Relaxed structures from a DFT study of atomic F adsorbed on Ir(111) precovered with 3.9 CO per nm²

They can include metastable forms and reference structures, such as a clean host or a free molecule. Learned potentials proposed many of the starting structures, and made any amorphous part.

A slab (C4FIr96O4), relaxed in rev-vdW-DF2 with the first 64 atoms held:
105
Lattice="10.9144 0 0 -5.4572 9.4522 0 0 0 27.5" pbc="T T F"
Ir 1.364 0.788 6
Ir 4.093 0.788 6
Ir 6.822 0.788 6
Ir 9.55 0.788 6
Ir 0 3.151 6
Ir 2.729 3.151 6
Ir 5.457 3.151 6
Ir 8.186 3.151 6
Ir -1.364 5.514 6
Ir 1.364 5.514 6
Ir 4.093 5.514 6
Ir 6.822 5.514 6
Ir -2.729 7.877 6
Ir 0 7.877 6
Ir 2.729 7.877 6
Ir 5.457 7.877 6
Ir 0 0 8.228
Ir 2.729 0 8.228
Ir 5.457 0 8.228
Ir 8.186 0 8.228
Ir -1.364 2.363 8.228
Ir 1.364 2.363 8.228
Ir 4.093 2.363 8.228
Ir 6.822 2.363 8.228
Ir -2.729 4.726 8.228
Ir 0 4.726 8.228
Ir 2.729 4.726 8.228
Ir 5.457 4.726 8.228
Ir -4.093 7.089 8.228
Ir -1.364 7.089 8.228
Ir 1.364 7.089 8.228
Ir 4.093 7.089 8.228
Ir 0 1.575 10.456
Ir 2.729 1.575 10.456
Ir 5.457 1.575 10.456
Ir 8.186 1.575 10.456
Ir -1.364 3.938 10.456
Ir 1.364 3.938 10.456
Ir 4.093 3.938 10.456
Ir 6.822 3.938 10.456
Ir -2.729 6.301 10.456
Ir 0 6.301 10.456
Ir 2.729 6.301 10.456
Ir 5.457 6.301 10.456
Ir -4.093 8.665 10.456
Ir -1.364 8.665 10.456
Ir 1.364 8.665 10.456
Ir 4.093 8.665 10.456
Ir 1.364 0.788 12.684
Ir 4.093 0.788 12.684
Ir 6.822 0.788 12.684
Ir 9.55 0.788 12.684
Ir 0 3.151 12.684
Ir 2.729 3.151 12.684
Ir 5.457 3.151 12.684
Ir 8.186 3.151 12.684
Ir -1.364 5.514 12.684
Ir 1.364 5.514 12.684
Ir 4.093 5.514 12.684
Ir 6.822 5.514 12.684
Ir -2.729 7.877 12.684
Ir 0 7.877 12.684
Ir 2.729 7.877 12.684
Ir 5.457 7.877 12.684
Ir 0.005 0.008 14.9
Ir 8.192 0.004 14.89
Ir -1.354 2.374 14.934
Ir 1.358 2.353 14.909
Ir 4.096 2.36 14.891
Ir 6.829 2.374 14.908
Ir -2.721 4.711 14.935
Ir -0.007 4.716 14.919
Ir 2.733 4.736 14.904
Ir 5.468 4.722 14.899
Ir -4.091 7.085 14.889
Ir -1.358 7.097 14.907
Ir 1.375 7.081 14.898
Ir 4.087 7.08 14.905
Ir -2.718 9.448 14.903
Ir -0.006 9.442 14.908
Ir 8.177 1.538 17.065
Ir 2.756 1.587 17.065
Ir 5.464 1.57 17.061
Ir 1.397 3.934 17.057
Ir 4.096 3.915 17.062
Ir -1.343 3.951 17.126
Ir -2.733 6.322 17.056
Ir 0.015 6.3 17.055
Ir 5.478 6.314 17.061
Ir -4.091 8.639 17.062
Ir 1.389 8.674 17.065
Ir 4.097 8.661 17.059
Ir 0.019 1.555 17.284
Ir 6.809 3.933 17.29
Ir 2.739 6.301 17.309
Ir -1.357 8.662 17.314
C 0.051 1.516 19.137
C 6.776 3.93 19.143
F -1.283 4.05 19.099
C 2.75 6.286 19.155
C -1.353 8.659 19.16
O 0.083 1.469 20.288
O 6.73 3.928 20.294
O 2.763 6.277 20.309
O -1.351 8.66 20.314

A slab (C4FIr96O4), relaxed in rev-vdW-DF2 with the first 64 atoms held:
105
Lattice="10.9144 0 0 -5.4572 9.4522 0 0 0 27.5" pbc="T T F"
Ir 1.364 0.788 6
Ir 4.093 0.788 6
Ir 6.822 0.788 6
Ir 9.55 0.788 6
Ir 0 3.151 6
Ir 2.729 3.151 6
Ir 5.457 3.151 6
Ir 8.186 3.151 6
Ir -1.364 5.514 6
Ir 1.364 5.514 6
Ir 4.093 5.514 6
Ir 6.822 5.514 6
Ir -2.729 7.877 6
Ir 0 7.877 6
Ir 2.729 7.877 6
Ir 5.457 7.877 6
Ir 0 0 8.228
Ir 2.729 0 8.228
Ir 5.457 0 8.228
Ir 8.186 0 8.228
Ir -1.364 2.363 8.228
Ir 1.364 2.363 8.228
Ir 4.093 2.363 8.228
Ir 6.822 2.363 8.228
Ir -2.729 4.726 8.228
Ir 0 4.726 8.228
Ir 2.729 4.726 8.228
Ir 5.457 4.726 8.228
Ir -4.093 7.089 8.228
Ir -1.364 7.089 8.228
Ir 1.364 7.089 8.228
Ir 4.093 7.089 8.228
Ir 0 1.575 10.456
Ir 2.729 1.575 10.456
Ir 5.457 1.575 10.456
Ir 8.186 1.575 10.456
Ir -1.364 3.938 10.456
Ir 1.364 3.938 10.456
Ir 4.093 3.938 10.456
Ir 6.822 3.938 10.456
Ir -2.729 6.301 10.456
Ir 0 6.301 10.456
Ir 2.729 6.301 10.456
Ir 5.457 6.301 10.456
Ir -4.093 8.665 10.456
Ir -1.364 8.665 10.456
Ir 1.364 8.665 10.456
Ir 4.093 8.665 10.456
Ir 1.364 0.788 12.684
Ir 4.093 0.788 12.684
Ir 6.822 0.788 12.684
Ir 9.55 0.788 12.684
Ir 0 3.151 12.684
Ir 2.729 3.151 12.684
Ir 5.457 3.151 12.684
Ir 8.186 3.151 12.684
Ir -1.364 5.514 12.684
Ir 1.364 5.514 12.684
Ir 4.093 5.514 12.684
Ir 6.822 5.514 12.684
Ir -2.729 7.877 12.684
Ir 0 7.877 12.684
Ir 2.729 7.877 12.684
Ir 5.457 7.877 12.684
Ir 8.191 0.009 14.898
Ir 1.378 2.358 14.901
Ir 4.084 2.356 14.909
Ir 6.835 2.355 14.904
Ir 9.541 2.354 14.907
Ir -2.721 4.734 14.898
Ir 0.002 4.719 14.887
Ir 2.736 4.735 14.905
Ir 5.461 4.719 14.889
Ir -4.076 7.085 14.906
Ir -1.368 7.094 14.933
Ir 1.379 7.085 14.906
Ir 4.084 7.082 14.908
Ir -5.447 9.444 14.89
Ir -2.707 9.449 14.937
Ir -0.007 9.439 14.917
Ir 0.012 1.562 17.062
Ir 5.482 1.583 17.059
Ir -1.337 3.93 17.058
Ir 1.353 3.937 17.06
Ir 4.125 3.934 17.061
Ir 6.812 3.938 17.062
Ir 0.027 6.268 17.058
Ir 5.468 6.288 17.064
Ir -4.125 8.661 17.066
Ir -1.334 8.657 17.121
Ir 1.382 8.662 17.056
Ir 4.12 8.658 17.061
Ir 2.731 1.584 17.286
Ir 8.199 1.569 17.305
Ir -2.728 6.278 17.281
Ir 2.741 6.289 17.311
C 2.716 1.624 19.138
C -2.745 6.24 19.134
F -1.22 8.648 19.095
C 8.194 1.558 19.152
C 2.735 6.299 19.157
O 8.192 1.552 20.306
O 2.69 1.668 20.289
O -2.772 6.192 20.285
O 2.732 6.305 20.312

A slab (C4FIr96O4), relaxed in rev-vdW-DF2 with the first 64 atoms held:
105
Lattice="10.9144 0 0 -5.4572 9.4522 0 0 0 27.5" pbc="T T F"
Ir 1.364 0.788 6
Ir 4.093 0.788 6
Ir 6.822 0.788 6
Ir 9.55 0.788 6
Ir 0 3.151 6
Ir 2.729 3.151 6
Ir 5.457 3.151 6
Ir 8.186 3.151 6
Ir -1.364 5.514 6
Ir 1.364 5.514 6
Ir 4.093 5.514 6
Ir 6.822 5.514 6
Ir -2.729 7.877 6
Ir 0 7.877 6
Ir 2.729 7.877 6
Ir 5.457 7.877 6
Ir 0 0 8.228
Ir 2.729 0 8.228
Ir 5.457 0 8.228
Ir 8.186 0 8.228
Ir -1.364 2.363 8.228
Ir 1.364 2.363 8.228
Ir 4.093 2.363 8.228
Ir 6.822 2.363 8.228
Ir -2.729 4.726 8.228
Ir 0 4.726 8.228
Ir 2.729 4.726 8.228
Ir 5.457 4.726 8.228
Ir -4.093 7.089 8.228
Ir -1.364 7.089 8.228
Ir 1.364 7.089 8.228
Ir 4.093 7.089 8.228
Ir 0 1.575 10.456
Ir 2.729 1.575 10.456
Ir 5.457 1.575 10.456
Ir 8.186 1.575 10.456
Ir -1.364 3.938 10.456
Ir 1.364 3.938 10.456
Ir 4.093 3.938 10.456
Ir 6.822 3.938 10.456
Ir -2.729 6.301 10.456
Ir 0 6.301 10.456
Ir 2.729 6.301 10.456
Ir 5.457 6.301 10.456
Ir -4.093 8.665 10.456
Ir -1.364 8.665 10.456
Ir 1.364 8.665 10.456
Ir 4.093 8.665 10.456
Ir 1.364 0.788 12.684
Ir 4.093 0.788 12.684
Ir 6.822 0.788 12.684
Ir 9.55 0.788 12.684
Ir 0 3.151 12.684
Ir 2.729 3.151 12.684
Ir 5.457 3.151 12.684
Ir 8.186 3.151 12.684
Ir -1.364 5.514 12.684
Ir 1.364 5.514 12.684
Ir 4.093 5.514 12.684
Ir 6.822 5.514 12.684
Ir -2.729 7.877 12.684
Ir 0 7.877 12.684
Ir 2.729 7.877 12.684
Ir 5.457 7.877 12.684
Ir 2.733 0.007 14.909
Ir 8.193 0.004 14.902
Ir -1.365 2.366 14.936
Ir 1.373 2.358 14.912
Ir 4.089 2.356 14.909
Ir 6.832 2.358 14.91
Ir -2.704 4.712 14.918
Ir -0.003 4.725 14.936
Ir 2.732 4.723 14.878
Ir 5.467 4.731 14.907
Ir -1.354 7.082 14.91
Ir 1.365 7.081 14.902
Ir 4.106 7.082 14.908
Ir 6.822 7.078 14.907
Ir 0.006 9.448 14.881
Ir -5.453 9.451 14.878
Ir 0.026 1.543 17.062
Ir 5.468 1.56 17.064
Ir -1.364 3.938 17.127
Ir 1.405 3.932 17.062
Ir 4.094 3.939 17.067
Ir 6.814 3.93 17.063
Ir -2.725 6.312 17.063
Ir 2.744 6.289 17.06
Ir -4.093 8.663 17.067
Ir -1.346 8.662 17.064
Ir 1.364 8.665 17.06
Ir 4.111 8.657 17.061
Ir 2.743 1.567 17.317
Ir 8.188 1.55 17.286
Ir 0.023 6.312 17.286
Ir 5.468 6.295 17.311
C 8.164 1.496 19.138
F -1.314 3.909 19.103
C 0.058 6.36 19.138
C 2.756 1.56 19.162
C 5.475 6.291 19.156
O 8.134 1.433 20.288
O 2.768 1.553 20.316
O 5.476 6.29 20.31
O 0.097 6.417 20.288

A slab (C4FIr96O4), relaxed in rev-vdW-DF2 with the first 64 atoms held:
105
Lattice="10.9144 0 0 -5.4572 9.4522 0 0 0 27.5" pbc="T T F"
Ir 1.364 0.788 6
Ir 4.093 0.788 6
Ir 6.822 0.788 6
Ir 9.55 0.788 6
Ir 0 3.151 6
Ir 2.729 3.151 6
Ir 5.457 3.151 6
Ir 8.186 3.151 6
Ir -1.364 5.514 6
Ir 1.364 5.514 6
Ir 4.093 5.514 6
Ir 6.822 5.514 6
Ir -2.729 7.877 6
Ir 0 7.877 6
Ir 2.729 7.877 6
Ir 5.457 7.877 6
Ir 0 0 8.228
Ir 2.729 0 8.228
Ir 5.457 0 8.228
Ir 8.186 0 8.228
Ir -1.364 2.363 8.228
Ir 1.364 2.363 8.228
Ir 4.093 2.363 8.228
Ir 6.822 2.363 8.228
Ir -2.729 4.726 8.228
Ir 0 4.726 8.228
Ir 2.729 4.726 8.228
Ir 5.457 4.726 8.228
Ir -4.093 7.089 8.228
Ir -1.364 7.089 8.228
Ir 1.364 7.089 8.228
Ir 4.093 7.089 8.228
Ir 0 1.575 10.456
Ir 2.729 1.575 10.456
Ir 5.457 1.575 10.456
Ir 8.186 1.575 10.456
Ir -1.364 3.938 10.456
Ir 1.364 3.938 10.456
Ir 4.093 3.938 10.456
Ir 6.822 3.938 10.456
Ir -2.729 6.301 10.456
Ir 0 6.301 10.456
Ir 2.729 6.301 10.456
Ir 5.457 6.301 10.456
Ir -4.093 8.665 10.456
Ir -1.364 8.665 10.456
Ir 1.364 8.665 10.456
Ir 4.093 8.665 10.456
Ir 1.364 0.788 12.684
Ir 4.093 0.788 12.684
Ir 6.822 0.788 12.684
Ir 9.55 0.788 12.684
Ir 0 3.151 12.684
Ir 2.729 3.151 12.684
Ir 5.457 3.151 12.684
Ir 8.186 3.151 12.684
Ir -1.364 5.514 12.684
Ir 1.364 5.514 12.684
Ir 4.093 5.514 12.684
Ir 6.822 5.514 12.684
Ir -2.729 7.877 12.684
Ir 0 7.877 12.684
Ir 2.729 7.877 12.684
Ir 5.457 7.877 12.684
Ir 0.011 0 14.934
Ir -1.355 2.352 14.9
Ir 1.36 2.351 14.905
Ir 4.093 2.369 14.906
Ir 6.83 2.363 14.886
Ir -2.729 4.733 14.902
Ir 0.01 4.727 14.889
Ir 2.74 4.714 14.906
Ir 5.454 4.719 14.898
Ir -4.083 7.089 14.93
Ir -1.37 7.08 14.906
Ir 1.365 7.1 14.908
Ir 4.102 7.09 14.889
Ir -2.738 9.441 14.922
Ir 0.008 9.441 14.904
Ir 2.726 9.442 14.901
Ir 2.759 1.576 17.058
Ir 5.479 1.573 17.062
Ir 8.179 1.586 17.059
Ir -1.346 3.933 17.057
Ir 1.364 3.95 17.063
Ir 6.841 3.917 17.057
Ir 0.024 6.283 17.062
Ir 2.746 6.295 17.066
Ir 5.44 6.299 17.06
Ir 4.093 8.64 17.059
Ir -4.074 8.66 17.126
Ir -1.342 8.674 17.06
Ir 0.006 1.592 17.28
Ir 4.11 3.934 17.313
Ir -2.701 6.279 17.276
Ir 1.382 8.661 17.313
C -0.024 1.627 19.134
C -2.68 6.224 19.13
F -4.085 8.652 19.103
C 4.116 3.926 19.159
C 1.385 8.656 19.159
O -0.059 1.676 20.284
O 4.12 3.92 20.313
O -2.65 6.162 20.28
O 1.389 8.652 20.313

A slab (C4FIr96O4), relaxed in rev-vdW-DF2 with the first 64 atoms held:
105
Lattice="10.9144 0 0 -5.4572 9.4522 0 0 0 27.5" pbc="T T F"
Ir 1.364 0.788 6
Ir 4.093 0.788 6
Ir 6.822 0.788 6
Ir 9.55 0.788 6
Ir 0 3.151 6
Ir 2.729 3.151 6
Ir 5.457 3.151 6
Ir 8.186 3.151 6
Ir -1.364 5.514 6
Ir 1.364 5.514 6
Ir 4.093 5.514 6
Ir 6.822 5.514 6
Ir -2.729 7.877 6
Ir 0 7.877 6
Ir 2.729 7.877 6
Ir 5.457 7.877 6
Ir 0 0 8.228
Ir 2.729 0 8.228
Ir 5.457 0 8.228
Ir 8.186 0 8.228
Ir -1.364 2.363 8.228
Ir 1.364 2.363 8.228
Ir 4.093 2.363 8.228
Ir 6.822 2.363 8.228
Ir -2.729 4.726 8.228
Ir 0 4.726 8.228
Ir 2.729 4.726 8.228
Ir 5.457 4.726 8.228
Ir -4.093 7.089 8.228
Ir -1.364 7.089 8.228
Ir 1.364 7.089 8.228
Ir 4.093 7.089 8.228
Ir 0 1.575 10.456
Ir 2.729 1.575 10.456
Ir 5.457 1.575 10.456
Ir 8.186 1.575 10.456
Ir -1.364 3.938 10.456
Ir 1.364 3.938 10.456
Ir 4.093 3.938 10.456
Ir 6.822 3.938 10.456
Ir -2.729 6.301 10.456
Ir 0 6.301 10.456
Ir 2.729 6.301 10.456
Ir 5.457 6.301 10.456
Ir -4.093 8.665 10.456
Ir -1.364 8.665 10.456
Ir 1.364 8.665 10.456
Ir 4.093 8.665 10.456
Ir 1.364 0.788 12.684
Ir 4.093 0.788 12.684
Ir 6.822 0.788 12.684
Ir 9.55 0.788 12.684
Ir 0 3.151 12.684
Ir 2.729 3.151 12.684
Ir 5.457 3.151 12.684
Ir 8.186 3.151 12.684
Ir -1.364 5.514 12.684
Ir 1.364 5.514 12.684
Ir 4.093 5.514 12.684
Ir 6.822 5.514 12.684
Ir -2.729 7.877 12.684
Ir 0 7.877 12.684
Ir 2.729 7.877 12.684
Ir 5.457 7.877 12.684
Ir 0.009 0.007 14.9
Ir 5.446 0.007 14.935
Ir 8.189 0.003 14.887
Ir 1.363 2.345 14.91
Ir 4.106 2.348 14.908
Ir -1.352 2.366 14.931
Ir 6.817 2.357 14.905
Ir -2.718 4.715 14.919
Ir -0.014 4.71 14.914
Ir 2.734 4.717 14.887
Ir 5.464 4.735 14.898
Ir -1.363 7.1 14.9
Ir 1.365 7.095 14.887
Ir 4.114 7.086 14.9
Ir 6.816 7.087 14.899
Ir -2.714 9.447 14.904
Ir -2.724 6.296 17.048
Ir 8.19 1.549 17.056
Ir 2.736 1.584 17.069
Ir 1.399 3.95 17.059
Ir 4.076 3.946 17.059
Ir 6.827 3.939 17.053
Ir -1.361 3.954 17.128
Ir 0.039 6.293 17.053
Ir 2.719 6.294 17.065
Ir 1.404 8.638 17.072
Ir -4.091 8.656 17.056
Ir 4.081 8.664 17.058
Ir 0.017 1.559 17.286
Ir 5.478 1.593 17.292
Ir 5.46 6.295 17.307
Ir -1.366 8.634 17.295
C 0.042 1.521 19.139
C 5.574 1.743 19.133
F -1.415 4.007 19.098
C -1.453 8.478 19.136
C 5.483 6.292 19.153
O 0.072 1.475 20.29
O 5.635 1.835 20.282
O 5.494 6.292 20.307
O -1.507 8.381 20.285

A slab (C4Ir96O4), relaxed in rev-vdW-DF2 with the first 64 atoms held:
104
Lattice="10.9144 0 0 -5.4572 9.4522 0 0 0 27.5" pbc="T T F"
Ir 1.364 0.788 6
Ir 4.093 0.788 6
Ir 6.822 0.788 6
Ir 9.55 0.788 6
Ir 0 3.151 6
Ir 2.729 3.151 6
Ir 5.457 3.151 6
Ir 8.186 3.151 6
Ir -1.364 5.514 6
Ir 1.364 5.514 6
Ir 4.093 5.514 6
Ir 6.822 5.514 6
Ir -2.729 7.877 6
Ir 0 7.877 6
Ir 2.729 7.877 6
Ir 5.457 7.877 6
Ir 0 0 8.228
Ir 2.729 0 8.228
Ir 5.457 0 8.228
Ir 8.186 0 8.228
Ir -1.364 2.363 8.228
Ir 1.364 2.363 8.228
Ir 4.093 2.363 8.228
Ir 6.822 2.363 8.228
Ir -2.729 4.726 8.228
Ir 0 4.726 8.228
Ir 2.729 4.726 8.228
Ir 5.457 4.726 8.228
Ir -4.093 7.089 8.228
Ir -1.364 7.089 8.228
Ir 1.364 7.089 8.228
Ir 4.093 7.089 8.228
Ir 0 1.575 10.456
Ir 2.729 1.575 10.456
Ir 5.457 1.575 10.456
Ir 8.186 1.575 10.456
Ir -1.364 3.938 10.456
Ir 1.364 3.938 10.456
Ir 4.093 3.938 10.456
Ir 6.822 3.938 10.456
Ir -2.729 6.301 10.456
Ir 0 6.301 10.456
Ir 2.729 6.301 10.456
Ir 5.457 6.301 10.456
Ir -4.093 8.665 10.456
Ir -1.364 8.665 10.456
Ir 1.364 8.665 10.456
Ir 4.093 8.665 10.456
Ir 1.364 0.788 12.684
Ir 4.093 0.788 12.684
Ir 6.822 0.788 12.684
Ir 9.55 0.788 12.684
Ir 0 3.151 12.684
Ir 2.729 3.151 12.684
Ir 5.457 3.151 12.684
Ir 8.186 3.151 12.684
Ir -1.364 5.514 12.684
Ir 1.364 5.514 12.684
Ir 4.093 5.514 12.684
Ir 6.822 5.514 12.684
Ir -2.729 7.877 12.684
Ir 0 7.877 12.684
Ir 2.729 7.877 12.684
Ir 5.457 7.877 12.684
Ir 0.006 0.009 14.908
Ir -1.354 2.357 14.906
Ir 1.359 2.353 14.909
Ir 4.095 2.362 14.895
Ir 6.827 2.372 14.909
Ir 0.003 4.725 14.895
Ir 2.735 4.736 14.909
Ir 5.467 4.72 14.905
Ir 8.18 4.716 14.909
Ir -4.091 7.088 14.895
Ir -1.358 7.098 14.909
Ir 1.374 7.083 14.905
Ir 4.088 7.079 14.909
Ir -2.718 9.446 14.906
Ir -0.005 9.442 14.909
Ir 2.731 9.451 14.895
Ir 2.751 1.586 17.066
Ir 5.462 1.572 17.064
Ir 8.187 1.55 17.065
Ir -1.342 3.95 17.066
Ir 1.37 3.935 17.063
Ir 4.095 3.914 17.066
Ir -2.724 6.299 17.063
Ir 0.002 6.277 17.066
Ir 5.479 6.312 17.066
Ir -4.091 8.64 17.066
Ir 1.387 8.676 17.066
Ir 4.098 8.661 17.064
Ir 0.006 1.572 17.311
Ir 6.829 3.934 17.311
Ir 2.735 6.298 17.31
Ir -1.357 8.661 17.311
C 0.015 1.563 19.155
C 6.838 3.924 19.155
C 2.74 6.292 19.155
C -1.344 8.651 19.155
O 0.02 1.558 20.31
O 6.848 3.916 20.31
O 2.743 6.288 20.31
O -1.335 8.644 20.31
